Relaxed structures: amorphous Ge24Se50Te26

A learned potential made each cell by melting and quenching, and DFT then relaxed it at 0 K.

A cell of the glass, with its volume free (Ge24Se50Te26), relaxed in r2SCAN+rVV10:
100
Lattice="14.9553 0 0 0 14.9553 0 0 0 14.9553" pbc="T T T"
Te 9.581 7.436 0.024
Se 4.099 11.843 0.019
Se 1.646 1.531 0.167
Se 2.168 8.32 0.898
Se 10.312 3.936 1.123
Te 5.68 5.422 1.063
Ge 12.27 2.598 1.385
Se 12.917 9.722 1.401
Ge 3.867 9.9 1.438
Se 14.176 3.937 1.936
Ge 10.715 10.454 1.875
Ge 12.48 13.766 1.864
Te 6.118 8.909 2.208
Se 14.597 12.981 2.543
Te 6.823 11.545 2.713
Se 10.573 12.639 2.772
Se 11.863 0.856 2.936
Se 7.992 1.756 3.013
Se 12.391 6.654 3.031
Ge 10.609 5.106 3.163
Se 2.835 10.75 3.405
Se 3.762 14.306 3.372
Se 9.63 9.176 3.602
Se 8.355 5.737 3.726
Ge 4.641 12.166 3.996
Te 6.87 0.094 4.612
Ge 8.559 3.469 4.561
Te 11.652 8.28 4.831
Se 10.933 3.545 4.903
Ge 14.473 13.305 4.898
Te 0.519 0.746 5.283
Ge 2.958 0.009 5.533
Te 1.4 4.388 5.729
Te 0.079 10.872 5.666
Se 12.246 13.409 5.71
Se 4.431 1.845 6.001
Se 5.291 6.225 5.959
Te 9.075 11.897 6.123
Se 5.346 12.301 6.266
Se 2.95 9.035 6.491
Te 8.798 14.622 6.562
Se 7.557 3.076 6.681
Te 12.833 1.988 7.22
Te 14.218 5.076 7.237
Se 14.288 7.678 7.217
Ge 7.059 5.306 7.26
Te 3.131 13.06 7.268
Se 8.823 6.87 7.525
Te 3.229 3.44 7.664
Ge 4.363 7.576 7.692
Ge 12.8 14.44 7.773
Ge 1.416 8.33 8.168
Ge 14.382 11.259 8.176
Se 12.209 10.301 8.549
Se 8.577 11.079 8.451
Se 14.74 13.505 8.836
Se 5.82 8.953 8.973
Se 2.719 6.609 9.178
Se 10.946 14.177 9.245
Te 11.019 2.908 9.316
Te 0.986 2.662 9.42
Ge 7.439 7.282 9.427
Ge 10.617 11.821 9.423
Se 6.274 5.191 9.501
Se 11.777 6.538 9.592
Se 0.94 10.14 9.64
Se 4.394 1.05 9.971
Se 7.449 13.989 10.621
Te 13.204 2.947 10.972
Se 3.75 12.67 11.235
Te 13.619 5.757 11.264
Ge 10.25 6.075 11.345
Se 8.693 7.914 11.312
Ge 2.687 2.057 11.368
Se 9.431 3.918 11.465
Ge 5.3 14.454 11.518
Se 10.246 11.427 11.747
Ge 8.089 12.372 12.235
Te 4.337 3.889 12.258
Se 3.23 9.166 12.254
Se 6.751 10.373 12.337
Se 13.152 10.068 12.442
Ge 4.536 11.07 12.774
Te 1.401 0.369 12.917
Se 0.603 4.639 13.118
Se 14.491 8.304 13.238
Se 11.589 6.587 13.28
Te 7.04 2.139 13.359
Se 5.365 0.306 13.762
Te 9.493 0.64 13.784
Te 7.178 6.558 13.916
Ge 1.511 9.489 13.874
Se 12.846 1.943 14.161
Te 3.495 5.545 14.355
Ge 13.428 11.195 14.527
Se 0.831 11.653 14.529
Se 12.503 13.398 14.457
Ge 14.854 3.122 14.737
Te 8.367 13.293 14.659
Se 9.353 10.122 14.893

A cell of the glass, with its volume free (Ge24Se50Te26), relaxed in r2SCAN+rVV10:
100
Lattice="14.9646 0 0 0 14.9646 0 0 0 14.9646" pbc="T T T"
Se 5.943 3.699 0.292
Ge 11.601 1.547 0.519
Ge 5.119 10.661 0.522
Se 2.692 4.684 0.678
Ge 10.845 13.573 0.802
Te 14.258 9.34 0.988
Se 4.349 12.813 1.14
Ge 14.693 3.065 1.226
Se 9.063 4.725 1.432
Se 9.681 0.578 1.511
Se 0.725 5.171 1.81
Se 1.191 1.307 1.89
Se 10.613 8.279 2.03
Se 12.533 2.964 2.17
Se 6.205 9.443 2.236
Te 4.484 3.761 2.412
Se 11.452 12.009 2.492
Se 7.622 13.197 2.703
Ge 9.68 6.336 3.064
Se 13.592 14.218 3.44
Te 14.832 10.447 3.534
Ge 6.874 11.152 3.739
Ge 9.623 12.641 3.877
Ge 0.278 0.847 4.026
Te 3.04 7.955 4.056
Te 5.544 1.27 4.162
Se 7.709 7.113 4.215
Te 3.022 10.745 4.282
Te 11.519 5.507 4.658
Te 14.722 7.982 4.708
Se 8.924 10.612 4.844
Te 2.223 3.84 4.941
Se 14.821 2.904 5.171
Te 11.899 8.18 5.184
Se 2.002 14.658 5.19
Se 5.25 11.31 5.434
Se 10.22 14.399 5.38
Ge 12.491 13.707 5.488
Ge 3.387 1.582 5.581
Se 12.494 11.378 5.945
Ge 7.378 5.628 6.024
Te 8.39 3.277 6.064
Se 6.694 14.76 6.064
Se 5.031 5.14 6.285
Te 3.905 7.373 6.629
Se 13.767 14.727 7.198
Se 12.307 3.313 7.334
Te 7.798 9.313 7.761
Se 3.851 1.797 7.886
Ge 10.088 3.936 7.968
Ge 5.351 14.946 7.984
Ge 8.044 6.764 8.096
Se 11.65 11.854 8.28
Ge 12.355 1.195 8.438
Se 10.309 6.235 8.506
Te 0.109 6.878 8.53
Se 4.297 12.834 8.478
Se 10.059 0.493 8.612
Te 14.714 9.509 9.127
Te 11.92 9.577 9.246
Se 6.588 5.755 9.679
Se 6.5 0.266 10.078
Te 9.5 2.516 10.059
Ge 7.077 9.742 10.173
Se 13.449 1.365 10.55
Se 1.433 3.759 10.493
Se 7.621 12.021 10.499
Ge 5.508 13.099 10.485
Se 4.765 9.274 10.56
Ge 14.945 5.59 10.816
Se 12.709 4.793 11.004
Te 13.985 13.847 11.011
Te 11.269 13.228 11.086
Te 5.117 3.023 11.36
Te 3.371 5.126 11.619
Se 8.636 8.592 11.579
Ge 7.464 6.56 11.738
Se 3.861 12.71 12.146
Te 0.087 10.763 12.226
Se 8.946 4.929 12.615
Te 13.526 8.518 12.882
Ge 5.092 9.008 12.911
Te 10.95 11.174 12.857
Te 0.783 6.862 12.956
Ge 12.725 4.063 13.265
Se 5.696 6.742 13.336
Se 10.882 2.594 13.477
Se 6.669 0.116 13.705
Se 6.678 10.581 13.707
Ge 5.165 2.006 13.761
Se 14.715 2.868 13.808
Ge 4.603 13.958 14.024
Se 3.172 0.867 14.305
Se 9.338 12.451 14.327
Se 3.35 9.377 14.478
Ge 9.928 5.972 14.559
Se 12.35 5.965 14.66
Te 14.723 11.826 14.829
Se 12.774 14.547 14.79
Se 9.342 8.223 14.952

A cell of the glass, with its volume free (Ge24Se50Te26), relaxed in r2SCAN+rVV10:
100
Lattice="14.7815 0 0 0 14.7815 0 0 0 14.7815" pbc="T T T"
Te 7.519 6.279 0.137
Te 13.569 5.592 0.42
Ge 2.35 7.097 0.44
Se 3.023 4.816 0.69
Te 2.459 12.629 0.792
Ge 7.791 1.458 0.916
Se 6.166 11.246 0.862
Ge 10.988 14.753 1.133
Se 4.345 7.99 1.416
Se 8.724 14.115 1.463
Se 9.651 6.442 1.566
Se 11.269 2.263 1.686
Se 0.589 3.038 1.872
Te 6.106 4.684 1.941
Te 0.241 7.456 1.956
Ge 4.214 11.387 2.215
Se 12.225 13.307 2.544
Se 3.634 1.281 3.026
Ge 13.216 2.681 2.979
Te 7.857 2.947 3.054
Se 3.417 9.303 3.105
Te 11.441 8.364 3.169
Se 12.436 4.917 3.555
Te 5.74 14.744 3.593
Se 7.373 8.031 3.666
Te 14.633 10.756 3.698
Se 9.27 11.284 4.017
Se 4.652 12.525 4.228
Ge 9.35 8.981 4.588
Ge 11.914 14.523 4.603
Se 13.702 1.29 4.849
Se 9.828 0.754 5.123
Te 3.086 2.458 5.21
Se 4.58 5.855 5.179
Te 0.668 12.861 5.217
Te 12.993 9.219 5.323
Te 0.689 5.721 5.74
Ge 6.426 7.263 5.682
Te 7.81 12.175 5.877
Se 1.495 8.13 6.028
Te 12.13 4.983 6.091
Te 9.408 4.314 6.353
Se 12.019 13.015 6.429
Se 2.102 0.635 6.654
Se 2.445 11.662 6.672
Ge 9.741 13.697 6.688
Ge 3.558 7.235 6.851
Se 9.679 8.526 6.918
Ge 8.317 6.558 7.071
Se 5.288 8.832 7.103
Te 6.589 2.686 7.583
Se 5.582 13.56 8.215
Ge 0.861 5.609 8.33
Ge 3.727 0.272 8.399
Se 4.4 2.513 8.885
Se 3.131 6.093 8.904
Se 14.225 7.454 8.981
Ge 1.915 12.026 8.956
Se 9.186 14.019 8.957
Te 0.027 3.288 9.154
Se 14.462 11.3 9.174
Se 7.295 6.453 9.263
Se 7.346 10.738 9.438
Te 10.464 1.364 9.54
Te 12.202 4.229 9.571
Ge 8.144 2.557 9.699
Se 3.473 10.473 9.891
Ge 5.363 11.935 9.964
Se 2.23 14.158 10.005
Te 8.808 4.949 10.63
Se 11.211 11.762 10.682
Se 13.649 14.731 10.771
Te 13.103 6.417 11.003
Ge 13.466 12.381 11.04
Se 6.938 1.056 11.137
Se 9.581 8.48 11.411
Ge 7.776 10.018 11.667
Se 1.6 5.221 11.999
Se 5.57 12.895 12.165
Ge 11.152 10.043 12.333
Se 5.447 4.447 12.391
Se 5.783 8.953 12.467
Se 13.364 9.197 12.631
Te 2.164 7.621 12.669
Ge 13.012 0.58 12.96
Ge 6.636 2.442 13.01
Se 13.486 2.919 13.093
Ge 3.257 4.076 13.241
Te 8.414 12.032 13.194
Se 2.521 1.818 13.285
Te 14.148 11.505 13.398
Ge 5.069 10.948 13.549
Se 10.948 14.461 13.542
Se 2.696 10.887 13.699
Se 8.768 2.83 13.985
Te 11.272 6.779 14.337
Se 10.258 10.704 14.412
Ge 0.468 2.067 14.478
Se 14.53 14.586 14.617
Se 5.651 1.108 14.713

A cell of the glass, with its volume free (Ge24Se50Te26), relaxed in r2SCAN+rVV10:
100
Lattice="14.8813 0 0 0 14.8813 0 0 0 14.8813" pbc="T T T"
Se 12.563 5.876 0.145
Se 2.903 14.563 0.224
Te 5.221 10.973 0.627
Te 0.863 8.798 0.65
Se 6.629 13.091 0.669
Se 11.531 14.628 0.785
Ge 13.82 0.388 0.897
Se 6.447 1.647 0.885
Se 10.043 2.916 0.917
Se 14.488 2.645 1.08
Se 9.126 6.803 1.093
Ge 0.789 12.129 1.152
Ge 10.721 5.096 1.446
Te 2.35 5.343 1.605
Te 13.441 10.678 1.879
Ge 2.712 14.756 2.61
Se 5.799 7.484 2.702
Ge 7.829 6.312 3.022
Te 0.327 6.551 3.003
Te 0.096 14.522 3.126
Te 2.3 10.86 3.243
Te 4.19 1.861 3.337
Se 7.391 4.008 3.306
Se 7.578 10.789 3.533
Se 10.19 1.371 3.848
Se 11.24 4.963 3.764
Se 3.605 13.001 3.907
Te 0.528 3.55 4.303
Ge 9.432 3.531 4.427
Ge 6.819 8.756 4.439
Te 14.314 10.526 4.503
Se 11.085 13.08 4.585
Se 8.607 7.31 5.03
Se 7.282 14.19 5.023
Se 1.388 7.367 5.242
Se 11.868 9.477 5.202
Ge 9.564 14.668 5.491
Ge 7.424 11.912 5.607
Ge 3.433 2.126 5.798
Se 1.122 1.69 6.029
Ge 1.688 5.114 6.007
Se 3.963 4.455 6.159
Ge 11.09 11.411 6.261
Se 5.493 9.034 6.403
Se 12.578 2.588 6.505
Se 5.253 11.373 6.456
Se 8.902 3.925 6.678
Te 13.037 5.057 7.04
Se 4.721 0.854 7.321
Se 8.951 11.276 7.322
Se 1.03 13.91 7.49
Ge 10.515 2.477 7.645
Se 9.829 0.214 7.805
Se 12.733 12.098 7.883
Te 1.534 11.269 7.99
Te 0.538 4.813 8.325
Se 12.543 8.126 8.254
Te 2.437 8.416 8.256
Se 5.114 6.11 8.939
Te 3.547 1.827 9.36
Se 8.872 6.495 9.375
Ge 12.565 10.253 9.354
Ge 1.596 0.058 9.499
Se 6.759 9.628 9.693
Te 3.608 11.999 9.654
Se 10.896 3.222 9.84
Se 6.882 3.158 10.238
Ge 6.776 7.306 10.176
Se 10.362 10.108 10.229
Te 13.172 6.656 10.341
Se 14.631 1.244 10.446
Ge 8.93 4.386 10.468
Te 1.974 7.954 10.858
Te 3.71 5.643 10.965
Se 14.183 10.357 11.108
Se 2.062 13.306 11.196
Se 11.608 13.808 11.506
Ge 10.317 11.827 11.824
Ge 6.987 10.34 11.981
Se 8.056 12.471 11.996
Se 5.244 0.327 12.305
Te 1.302 2.133 12.274
Ge 6.845 2.114 12.375
Te 12.976 8.467 12.372
Te 0.548 4.756 12.534
Se 9.49 5.025 12.673
Te 6.177 7.018 12.694
Se 8.926 1.032 12.773
Se 12.377 2.372 12.772
Te 4.57 10.773 12.857
Se 8.141 8.683 13.209
Ge 10.17 2.911 13.45
Ge 12.227 13.368 13.762
Se 1.299 10.759 13.982
Se 11.273 11.215 13.972
Se 14.576 13.875 13.951
Ge 13.571 3.879 14.156
Te 6.096 3.7 14.293
Te 3.19 7.365 14.72
Ge 5.26 14.802 14.666

A cell of the glass, with its volume free (Ge24Se50Te26), relaxed in r2SCAN+rVV10:
100
Lattice="14.7295 0 0 0 14.7295 0 0 0 14.7295" pbc="T T T"
Ge 6.62 5.571 0.047
Te 11.141 4.24 0.392
Te 14.105 14.633 0.45
Ge 2.47 10.031 0.647
Ge 12.133 12.903 0.614
Te 0.549 3.688 0.701
Se 12.907 10.703 0.703
Se 5.762 1.509 0.934
Se 1.004 8.22 1.119
Te 8.759 0.119 1.334
Se 10.901 7.859 1.28
Se 4.666 9.397 1.258
Ge 3.117 13.54 1.74
Ge 8.591 7.877 1.779
Se 1.603 11.756 2.059
Se 5.938 5.379 2.292
Se 10.568 13.318 2.356
Ge 11.284 10.002 2.488
Se 8.075 10.005 2.69
Se 5.303 13.253 2.678
Se 9.185 2.185 2.81
Te 2.129 0.916 2.987
Se 8.139 5.815 2.995
Se 12.955 1.592 3.633
Ge 4.404 9.481 3.613
Se 13.566 9.029 3.754
Se 14.478 5.451 3.912
Se 13.768 12.736 4.07
Se 2.236 8.866 4.433
Se 10.562 6.816 4.507
Ge 4.836 11.736 4.466
Te 4.498 1.121 4.569
Te 7.812 1.192 4.726
Se 5.802 8.072 4.794
Ge 12.904 6.975 4.903
Ge 7.828 9.471 5.149
Te 14.269 3.331 5.34
Ge 12.991 14.671 5.289
Ge 13.368 10.803 5.39
Te 4.556 3.655 5.575
Se 6.882 11.817 5.615
Se 2.973 12.552 5.718
Te 7.569 3.514 6.174
Se 10.454 3.363 6.294
Ge 2.272 10.353 6.264
Se 10.888 14.546 6.391
Te 11.064 10.65 6.474
Ge 10.683 5.659 6.59
Se 1.793 6.481 6.719
Se 14.658 0.502 6.905
Se 0.083 10.293 7.204
Se 12.791 6.594 7.258
Se 5.691 6.529 7.486
Te 1.39 4.229 7.858
Ge 11.589 12.808 7.874
Se 8.848 6.293 7.957
Ge 3.542 7.335 8.099
Te 6.337 0.316 8.245
Te 3.689 1.23 8.16
Se 3.563 9.708 8.168
Te 5.717 12.385 8.566
Ge 13.849 13.741 8.641
Se 10.264 8.904 9.113
Te 10.431 2.588 9.433
Te 1.391 12.651 9.404
Se 9.93 12.788 9.612
Ge 9.096 4.761 9.812
Ge 5.903 6.226 9.857
Te 14.56 4.672 10.092
Se 6.836 4.104 10.313
Te 2.372 0.292 10.386
Se 13.06 0.357 10.449
Se 3.61 6.653 10.397
Ge 10.795 10.732 10.521
Se 13.129 11.126 10.695
Se 6.772 8.161 10.954
Se 4.927 12.521 11.048
Ge 9.164 8.068 11.058
Se 10.077 5.959 11.628
Te 2.015 3.991 11.701
Te 7.216 11.644 11.837
Ge 12.956 13.195 11.923
Te 9.705 1.748 11.981
Se 5.872 1.081 12.073
Te 0.922 8.786 12.151
Se 9.92 9.808 12.557
Se 2.672 10.422 12.994
Se 10.994 13.222 13.237
Se 0.968 2.31 13.295
Se 0.175 13.11 13.277
Se 11.6 2.191 13.617
Se 4.694 4.793 13.564
Ge 6.088 2.83 13.675
Te 1.755 6.791 13.836
Se 8.155 3.915 14
Ge 5.549 14.503 14.044
Se 3.335 13.699 14.1
Te 13.494 5.503 14.406
Se 7.468 7.743 14.393
Te 7.118 12.411 14.497

A cell of the glass, with its volume free (Ge24Se50Te26), relaxed in r2SCAN+rVV10:
100
Lattice="14.8375 0 0 0 14.8375 0 0 0 14.8375" pbc="T T T"
Ge 12.013 3.148 0.156
Se 0.57 5.147 0.17
Ge 13.429 12.258 0.17
Te 12.005 5.808 0.26
Se 9.485 5.81 0.433
Ge 7.702 11.615 0.412
Te 4.569 3.702 0.572
Se 9.408 13.237 0.619
Se 8.476 9.428 1.132
Se 12.558 14.338 1.08
Ge 0.754 9.554 1.349
Se 1.186 1.449 1.427
Te 10.98 9.716 1.455
Te 5.699 12.703 1.737
Ge 2.119 6.331 1.776
Se 2.997 9.946 2.016
Se 14.752 7.555 2.238
Se 14.18 11.272 2.201
Se 12.252 2.411 2.397
Se 5.045 2.651 2.8
Ge 9.292 13.413 2.996
Te 13.1 4.758 3.225
Se 8.319 0.725 3.289
Se 1.782 4.517 3.475
Se 5.132 6.587 3.715
Se 7.844 11.723 3.895
Se 11.475 13.038 3.931
Te 2.132 13.671 3.948
Ge 4.052 4.476 4.027
Te 14.521 14.815 4.235
Te 10.201 5.669 4.311
Ge 2.728 9.875 4.383
Te 11.412 8.948 4.53
Se 5.085 10.05 4.725
Se 1.462 11.624 5.335
Ge 8.999 1.208 5.509
Se 11.091 11.396 5.524
Se 11.293 1.737 5.666
Se 13.694 4.372 5.689
Te 1.773 7.889 5.757
Ge 4.158 6.844 5.892
Ge 7.336 12.718 6.028
Ge 11.361 4.093 6.065
Te 8.444 6.926 6.132
Se 5.22 13.816 6.05
Te 7.119 2.811 6.249
Se 4.203 4.497 6.445
Te 1.918 2.187 6.66
Se 9.025 14.104 6.907
Te 14.496 0.581 6.959
Ge 5.329 9.984 7.085
Te 11.202 8.505 7.259
Se 13.658 9.568 7.321
Ge 8.325 4.738 7.533
Se 7.524 10.823 7.467
Se 5.351 7.705 7.759
Te 11.896 13.261 8.215
Se 10.545 4.332 8.267
Ge 4.66 13.279 8.324
Se 3.758 11.082 8.428
Te 1.521 5.571 8.671
Se 2.785 14.506 9.095
Te 1.532 2.872 9.286
Te 14.408 12.823 9.304
Se 7.152 5.337 9.492
Ge 14.086 9.122 9.58
Se 6.536 13.67 9.728
Se 1.595 8.83 9.997
Te 12.771 6.919 10.058
Se 4.931 2.442 10.486
Te 10.54 13.524 10.59
Se 8.518 1.531 10.711
Ge 7.052 3.407 10.879
Se 13.548 11.014 10.948
Ge 1.386 6.683 10.982
Se 5.639 8.903 10.955
Ge 5.365 0.216 11.29
Se 11.954 0.498 11.697
Se 10.819 4.473 11.709
Te 3.099 13.884 11.653
Te 9.508 8.077 11.925
Ge 10.294 2.175 12.145
Se 14.16 6.368 12.133
Se 3.176 6.244 12.51
Ge 7.237 9.083 12.714
Ge 4.251 8.332 12.792
Se 6.994 4.611 12.935
Ge 9.118 5.669 12.905
Se 7.291 11.469 12.927
Se 2.984 10.295 13.348
Se 6.479 0.293 13.395
Se 13.722 2.333 13.43
Se 0.251 13.321 13.626
Te 11.935 10.527 13.744
Se 0.819 9.541 13.776
Te 1.928 3.098 14.399
Se 5.975 8.009 14.439
Se 9.915 2.14 14.494
Te 4.398 14.216 14.612
Ge 14.397 0.446 14.791
